Relaxed structures from a DFT study of Sc(acac)2 adsorbed on Al/Sc-terminated Al3Sc(111)

They can include metastable forms and reference structures, such as a clean host or a free molecule. Learned potentials proposed many of the starting structures, and made any amorphous part.

A slab (Al84C10H14O4Sc29), relaxed in rev-vdW-DF2 with the first 56 atoms held:
141
Lattice="15.3199 0 0 -7.66 13.2674 0 0 0 27.5" pbc="T T F"
Sc 0 0 6
Al 7.66 0 6
Al 2.736 0.948 6
Al 10.396 0.948 6
Sc 5.471 1.895 6
Al 13.131 1.895 6
Al 0.547 2.843 6
Al 8.207 2.843 6
Al 3.283 3.791 6
Sc 10.943 3.791 6
Al -1.641 4.738 6
Al 6.019 4.738 6
Sc 1.094 5.686 6
Al 8.754 5.686 6
Al -3.83 6.634 6
Al 3.83 6.634 6
Al -1.094 7.581 6
Sc 6.566 7.581 6
Al 1.641 8.529 6
Al 9.301 8.529 6
Sc -3.283 9.477 6
Al 4.377 9.477 6
Al -0.547 10.424 6
Al 7.113 10.424 6
Al -5.471 11.372 6
Sc 2.189 11.372 6
Al -2.736 12.32 6
Al 4.924 12.32 6
Al 6.019 0.316 8.364
Al 13.678 0.316 8.364
Al 1.094 1.264 8.364
Sc 8.754 1.264 8.364
Al 3.83 2.211 8.364
Al 11.49 2.211 8.364
Sc -1.094 3.159 8.364
Al 6.566 3.159 8.364
Al 1.641 4.107 8.364
Al 9.301 4.107 8.364
Sc 4.377 5.054 8.364
Al 12.037 5.054 8.364
Al -0.547 6.002 8.364
Al 7.113 6.002 8.364
Al 2.189 6.95 8.364
Sc 9.848 6.95 8.364
Al -2.736 7.897 8.364
Al 4.924 7.897 8.364
Sc 0 8.845 8.364
Al 7.66 8.845 8.364
Al -4.924 9.793 8.364
Al 2.736 9.793 8.364
Al -2.189 10.74 8.364
Sc 5.471 10.74 8.364
Al 0.547 11.688 8.364
Al 8.207 11.688 8.364
Sc -4.377 12.636 8.364
Al 3.283 12.636 8.364
Sc 3.252 8.186 10.641
Sc 12.051 0.64 10.721
Al -0.547 1.638 10.746
Sc 2.193 2.534 10.729
Sc 7.662 4.396 10.694
Sc -2.201 6.33 10.742
Sc -1.106 12.006 10.723
Al 6.556 12.021 10.717
Al 4.357 0.611 10.786
Al 7.16 1.558 10.786
Al 9.832 2.484 10.784
Al 4.917 3.512 10.783
Al 12.619 3.484 10.776
Al -0.017 4.414 10.777
Al 2.777 5.355 10.779
Al 10.382 5.389 10.767
Al 5.487 6.318 10.808
Al 0.525 7.295 10.777
Al 8.223 7.252 10.837
Al -4.388 8.195 10.757
Al -1.594 9.162 10.781
Al 6.009 9.186 10.806
Al 1.08 10.11 10.832
Sc 8.747 10.091 10.796
Al -3.845 11.079 10.77
Al 3.821 11.06 10.775
Al 1.646 12.942 10.832
Al -5.98 12.954 10.758
Al 4.248 9.391 12.927
Sc 0.028 0.079 13.023
Sc 5.487 1.903 13.07
Sc 10.959 3.788 13.064
Al 8.785 5.619 13.135
Sc 1.097 5.688 13.067
Sc -3.272 9.484 13.054
Al 7.146 10.617 13.145
Al 5.008 12.36 13.116
Al 7.68 0.017 13.236
Al 10.401 0.98 13.237
Al 6.004 4.741 13.196
Al 3.826 6.6 13.186
Al 1.609 8.492 13.224
Al -5.423 11.449 13.211
Al 2.763 0.962 13.272
Al 13.156 1.947 13.254
Al 8.223 2.824 13.269
Al 0.543 2.88 13.267
Al 3.312 3.819 13.27
Al -1.633 4.741 13.278
Al 11.455 6.654 13.269
Al -1.085 7.603 13.272
Sc 6.617 7.679 13.308
Al 9.344 8.456 13.323
Al -0.535 10.402 13.26
Al -2.739 12.333 13.275
Sc 2.27 11.342 13.402
O 6.876 9.643 14.715
C 7.869 8.648 15.144
Sc 4.984 10.29 15.518
O 2.986 11.228 15.602
C 7.133 7.48 15.704
H 9.381 10.127 15.736
H 7.715 6.562 15.828
H 0.692 12.77 15.919
C 8.843 9.259 16.148
C 5.869 7.479 16.273
H 4.293 6.03 16.401
O 5.104 8.55 16.416
H 9.587 8.507 16.452
H 0.557 11.111 16.515
C 2.528 11.932 16.614
H 5.925 5.347 16.669
C 1.046 12.078 16.71
C 5.283 6.22 16.845
O 5.457 11.758 16.837
H 8.287 9.582 17.047
C 3.351 12.585 17.536
C 4.757 12.56 17.559
H 0.733 12.474 17.684
H 13.758 0.919 17.802
H 5.133 6.355 17.928
H 2.852 13.215 18.272
C 13.186 0.227 18.442
H 6.258 12.93 19.037
H 12.536 0.811 19.104

A slab (Al84C10H14O4Sc29), relaxed in rev-vdW-DF2 with the first 56 atoms held:
141
Lattice="15.3199 0 0 -7.66 13.2674 0 0 0 27.5" pbc="T T F"
Sc 0 0 6
Al 7.66 0 6
Al 2.736 0.948 6
Al 10.396 0.948 6
Sc 5.471 1.895 6
Al 13.131 1.895 6
Al 0.547 2.843 6
Al 8.207 2.843 6
Al 3.283 3.791 6
Sc 10.943 3.791 6
Al -1.641 4.738 6
Al 6.019 4.738 6
Sc 1.094 5.686 6
Al 8.754 5.686 6
Al -3.83 6.634 6
Al 3.83 6.634 6
Al -1.094 7.581 6
Sc 6.566 7.581 6
Al 1.641 8.529 6
Al 9.301 8.529 6
Sc -3.283 9.477 6
Al 4.377 9.477 6
Al -0.547 10.424 6
Al 7.113 10.424 6
Al -5.471 11.372 6
Sc 2.189 11.372 6
Al -2.736 12.32 6
Al 4.924 12.32 6
Al 6.019 0.316 8.364
Al 13.678 0.316 8.364
Al 1.094 1.264 8.364
Sc 8.754 1.264 8.364
Al 3.83 2.211 8.364
Al 11.49 2.211 8.364
Sc -1.094 3.159 8.364
Al 6.566 3.159 8.364
Al 1.641 4.107 8.364
Al 9.301 4.107 8.364
Sc 4.377 5.054 8.364
Al 12.037 5.054 8.364
Al -0.547 6.002 8.364
Al 7.113 6.002 8.364
Al 2.189 6.95 8.364
Sc 9.848 6.95 8.364
Al -2.736 7.897 8.364
Al 4.924 7.897 8.364
Sc 0 8.845 8.364
Al 7.66 8.845 8.364
Al -4.924 9.793 8.364
Al 2.736 9.793 8.364
Al -2.189 10.74 8.364
Sc 5.471 10.74 8.364
Al 0.547 11.688 8.364
Al 8.207 11.688 8.364
Sc -4.377 12.636 8.364
Al 3.283 12.636 8.364
Al 4.412 0.621 10.713
Sc 12.02 0.628 10.707
Al -0.567 1.525 10.728
Al 7.19 1.568 10.734
Sc 2.202 2.526 10.749
Al 4.96 3.475 10.711
Sc 7.673 4.428 10.733
Al 0 4.484 10.728
Sc -2.208 6.334 10.706
Al 5.482 6.304 10.749
Al -3.814 11.067 10.748
Sc -1.082 11.999 10.734
Al 9.841 2.514 10.774
Al 12.663 3.463 10.798
Al 10.387 5.403 10.775
Al 0.55 7.257 10.796
Al 8.258 7.269 10.778
Al -4.4 8.21 10.778
Sc 3.292 8.198 10.755
Al -1.585 9.148 10.777
Al 6.009 9.178 10.761
Al 1.088 10.091 10.759
Sc 8.762 10.127 10.755
Al 3.88 11.045 10.785
Al 6.566 12.012 10.803
Al 1.638 12.969 10.767
Al 2.804 5.354 10.897
Al -5.945 12.944 10.903
Al 0.257 2.901 12.827
Sc 5.573 1.88 12.989
Sc 6.581 7.578 13.049
Sc 10.941 3.804 13.066
Al 1.56 8.616 13.111
Sc -3.266 9.474 13.051
Al 7.005 10.381 13.119
Sc 2.195 11.383 13.063
Al 2.928 0.986 13.189
Al 3.45 3.694 13.187
Al 6.02 4.744 13.179
Al -1.695 4.772 13.248
Al -1.095 7.613 13.213
Al -2.735 12.325 13.181
Al 4.913 12.295 13.217
Sc 0.081 0.011 13.306
Al 7.705 0.006 13.275
Al 10.382 0.957 13.262
Al 13.067 1.901 13.254
Al 8.248 2.834 13.267
Sc 1.17 5.649 13.303
Al 8.777 5.712 13.289
Al 3.892 6.646 13.337
Al 11.473 6.651 13.268
Al 9.323 8.536 13.308
Al 4.382 9.468 13.307
Al -0.541 10.42 13.283
Al -5.418 11.343 13.341
O 1.794 0.804 14.687
O 2.465 4.284 14.687
C 2.822 5.661 15.121
C -6.043 12.661 15.123
Sc 0.997 2.762 15.488
C 1.59 6.317 15.65
H 1.629 7.406 15.733
H 7.522 11.482 15.74
C 7.891 12.508 15.655
H 4.847 5.126 15.778
H -3.963 12.408 15.777
C 3.938 5.613 16.16
C -4.988 12.293 16.16
C 14.798 0.218 16.285
C 0.528 5.69 16.28
H -1.57 6.104 16.445
H 12.696 0.611 16.453
O -0.121 1.459 16.467
O 0.441 4.389 16.464
H 4.199 6.635 16.475
H -5.123 11.247 16.478
H -0.532 7.554 16.617
H 5.463 12.147 16.626
C -0.615 6.484 16.845
C 5.783 13.173 16.852
H 3.58 5.06 17.048
H -5.114 12.94 17.048
H 13.472 0.05 17.944
H -0.642 6.341 17.936

A slab (Al84C10H14O4Sc29), relaxed in rev-vdW-DF2 with the first 56 atoms held:
141
Lattice="15.3199 0 0 -7.66 13.2674 0 0 0 27.5" pbc="T T F"
Sc 0 0 6
Al 7.66 0 6
Al 2.736 0.948 6
Al 10.396 0.948 6
Sc 5.471 1.895 6
Al 13.131 1.895 6
Al 0.547 2.843 6
Al 8.207 2.843 6
Al 3.283 3.791 6
Sc 10.943 3.791 6
Al -1.641 4.738 6
Al 6.019 4.738 6
Sc 1.094 5.686 6
Al 8.754 5.686 6
Al -3.83 6.634 6
Al 3.83 6.634 6
Al -1.094 7.581 6
Sc 6.566 7.581 6
Al 1.641 8.529 6
Al 9.301 8.529 6
Sc -3.283 9.477 6
Al 4.377 9.477 6
Al -0.547 10.424 6
Al 7.113 10.424 6
Al -5.471 11.372 6
Sc 2.189 11.372 6
Al -2.736 12.32 6
Al 4.924 12.32 6
Al 6.019 0.316 8.364
Al 13.678 0.316 8.364
Al 1.094 1.264 8.364
Sc 8.754 1.264 8.364
Al 3.83 2.211 8.364
Al 11.49 2.211 8.364
Sc -1.094 3.159 8.364
Al 6.566 3.159 8.364
Al 1.641 4.107 8.364
Al 9.301 4.107 8.364
Sc 4.377 5.054 8.364
Al 12.037 5.054 8.364
Al -0.547 6.002 8.364
Al 7.113 6.002 8.364
Al 2.189 6.95 8.364
Sc 9.848 6.95 8.364
Al -2.736 7.897 8.364
Al 4.924 7.897 8.364
Sc 0 8.845 8.364
Al 7.66 8.845 8.364
Al -4.924 9.793 8.364
Al 2.736 9.793 8.364
Al -2.189 10.74 8.364
Sc 5.471 10.74 8.364
Al 0.547 11.688 8.364
Al 8.207 11.688 8.364
Sc -4.377 12.636 8.364
Al 3.283 12.636 8.364
Sc 8.724 10.082 10.642
Sc 12.024 0.634 10.723
Al 4.369 0.651 10.713
Sc 2.203 2.537 10.717
Al 4.925 3.535 10.747
Sc 7.665 4.43 10.729
Sc -2.186 6.291 10.694
Sc 3.271 8.225 10.742
Al -0.543 1.57 10.833
Al 7.153 1.582 10.757
Al 9.829 2.507 10.786
Al 12.632 3.453 10.786
Al -0.016 4.38 10.784
Al 2.771 5.38 10.776
Al 10.389 5.408 10.784
Al 5.455 6.31 10.777
Al 0.534 7.284 10.767
Al 8.249 7.251 10.78
Al -4.361 8.214 10.809
Al -1.624 9.147 10.838
Al 5.997 9.191 10.777
Al 1.084 10.09 10.757
Al -3.838 11.082 10.807
Al 3.879 11.059 10.782
Sc -1.101 11.986 10.795
Al 6.552 12.006 10.834
Al -6.028 12.956 10.775
Al 1.627 12.974 10.769
Al -5.602 11.286 12.929
Sc 5.501 1.974 13.021
Al 2.822 0.986 13.103
Sc 10.959 3.799 13.071
Sc 1.112 5.683 13.064
Al -1.062 7.514 13.134
Sc 6.57 7.584 13.068
Sc 2.202 11.38 13.053
Al -2.705 12.511 13.137
Al 7.709 0.075 13.209
Al 13.151 1.911 13.236
Al 0.555 2.877 13.234
Al 11.477 6.637 13.198
Al 9.3 8.496 13.191
Al 7.082 10.39 13.224
Al 10.393 0.962 13.274
Al 8.235 2.857 13.273
Al 3.308 3.84 13.253
Al -1.624 4.719 13.269
Al 6.016 4.775 13.269
Al 8.784 5.715 13.271
Al 3.839 6.637 13.279
Al 1.609 8.55 13.269
Al 4.389 9.5 13.271
Sc -3.23 9.577 13.31
Al -0.499 10.352 13.327
Al 4.939 12.301 13.268
Sc -7.575 13.241 13.407
O -2.974 11.523 14.697
C -1.966 10.546 15.14
Sc -4.863 12.168 15.513
O -6.828 13.143 15.619
C -2.693 9.375 15.707
H -0.482 12.054 15.73
H -2.113 8.456 15.82
H 13.866 1.429 15.876
C -1.008 11.18 16.145
C -3.947 9.379 16.298
H 9.793 7.935 16.432
C 0.453 0.734 16.546
H -0.253 10.442 16.458
O -4.704 10.454 16.457
O 3.377 0.486 16.648
C 14.301 0.891 16.742
H -3.896 7.246 16.685
H 6.157 13.169 16.765
C -4.533 8.12 16.87
H -1.574 11.5 17.039
H 4.077 3.076 17.075
C 2.748 1.436 17.241
C 1.342 1.512 17.288
H 14.063 1.45 17.654
H 0.904 2.269 17.938
C 3.594 2.494 17.88
H -4.674 8.251 17.955
H 4.399 2.03 18.468
H 3.012 3.179 18.506

A slab (Al84C10H14O4Sc29), relaxed in rev-vdW-DF2 with the first 56 atoms held:
141
Lattice="15.3199 0 0 -7.66 13.2674 0 0 0 27.5" pbc="T T F"
Sc 0 0 6
Al 7.66 0 6
Al 2.736 0.948 6
Al 10.396 0.948 6
Sc 5.471 1.895 6
Al 13.131 1.895 6
Al 0.547 2.843 6
Al 8.207 2.843 6
Al 3.283 3.791 6
Sc 10.943 3.791 6
Al -1.641 4.738 6
Al 6.019 4.738 6
Sc 1.094 5.686 6
Al 8.754 5.686 6
Al -3.83 6.634 6
Al 3.83 6.634 6
Al -1.094 7.581 6
Sc 6.566 7.581 6
Al 1.641 8.529 6
Al 9.301 8.529 6
Sc -3.283 9.477 6
Al 4.377 9.477 6
Al -0.547 10.424 6
Al 7.113 10.424 6
Al -5.471 11.372 6
Sc 2.189 11.372 6
Al -2.736 12.32 6
Al 4.924 12.32 6
Al 6.019 0.316 8.364
Al 13.678 0.316 8.364
Al 1.094 1.264 8.364
Sc 8.754 1.264 8.364
Al 3.83 2.211 8.364
Al 11.49 2.211 8.364
Sc -1.094 3.159 8.364
Al 6.566 3.159 8.364
Al 1.641 4.107 8.364
Al 9.301 4.107 8.364
Sc 4.377 5.054 8.364
Al 12.037 5.054 8.364
Al -0.547 6.002 8.364
Al 7.113 6.002 8.364
Al 2.189 6.95 8.364
Sc 9.848 6.95 8.364
Al -2.736 7.897 8.364
Al 4.924 7.897 8.364
Sc 0 8.845 8.364
Al 7.66 8.845 8.364
Al -4.924 9.793 8.364
Al 2.736 9.793 8.364
Al -2.189 10.74 8.364
Sc 5.471 10.74 8.364
Al 0.547 11.688 8.364
Al 8.207 11.688 8.364
Sc -4.377 12.636 8.364
Al 3.283 12.636 8.364
Sc -2.204 6.371 10.625
Al -0.538 1.554 10.679
Al 4.909 3.501 10.749
Sc 7.629 4.436 10.713
Sc 3.293 8.24 10.701
Sc 8.761 10.11 10.732
Al 6.542 11.963 10.738
Al -5.963 12.936 10.741
Al 4.364 0.616 10.761
Sc 12.031 0.652 10.808
Al 7.145 1.578 10.759
Sc 2.178 2.546 10.808
Al 9.831 2.525 10.838
Al 12.589 3.476 10.803
Al -0.002 4.422 10.802
Al 2.755 5.379 10.845
Al 10.386 5.358 10.813
Al 5.446 6.309 10.769
Al 0.565 7.264 10.812
Al 8.249 7.258 10.78
Al -4.41 8.191 10.788
Al -1.595 9.169 10.784
Al 6.019 9.199 10.778
Al 1.07 10.075 10.772
Al -3.83 11.085 10.78
Al 3.859 11.061 10.765
Sc -1.083 12.012 10.751
Al 1.629 12.972 10.757
Al -1.705 4.926 12.896
Sc 5.465 1.881 13.037
Sc 2.187 11.352 13.046
Sc 7.689 13.186 12.986
Al 8.128 2.836 13.126
Al 3.897 6.686 13.132
Sc 6.593 7.579 13.062
Sc -3.27 9.473 13.073
Al 2.756 0.866 13.193
Al 13.279 1.819 13.179
Al 0.481 2.689 13.185
Al 8.769 5.707 13.204
Al 11.471 6.654 13.212
Al -1.084 7.615 13.205
Al 1.623 8.537 13.202
Al 4.953 12.243 13.197
Al 7.69 0.021 13.28
Al 10.31 0.916 13.331
Sc 10.986 3.687 13.336
Al 3.365 3.829 13.325
Al 5.984 4.734 13.271
Sc 1.126 5.579 13.341
Al 9.319 8.503 13.272
Al 4.4 9.48 13.281
Al -0.532 10.398 13.274
Al 7.111 10.399 13.279
Al -5.439 11.36 13.28
Al -2.738 12.315 13.287
O 12.505 2.544 14.728
O 0.639 3.74 14.733
C 11.178 2.041 15.134
C 1.992 4.168 15.136
Sc -1.443 4.162 15.541
H 11.904 0.054 15.723
H 2.657 2.157 15.717
C 10.394 3.183 15.686
C 1.902 5.549 15.69
H 9.315 3.027 15.774
H 2.845 6.092 15.781
C 11.325 0.897 16.133
C 2.59 3.176 16.13
C 10.907 4.303 16.322
C 0.804 6.117 16.316
H 10.333 0.52 16.426
H 3.603 3.496 16.42
O 12.189 4.527 16.513
O -0.348 5.506 16.5
H 10.262 6.341 16.473
H 0.058 8.121 16.461
H 8.938 5.151 16.668
H 1.831 7.997 16.668
C 9.994 5.355 16.886
C 0.872 7.509 16.88
H 11.833 1.271 17.041
H 1.962 3.151 17.04
H 10.143 5.409 17.975
H 0.714 7.461 17.969
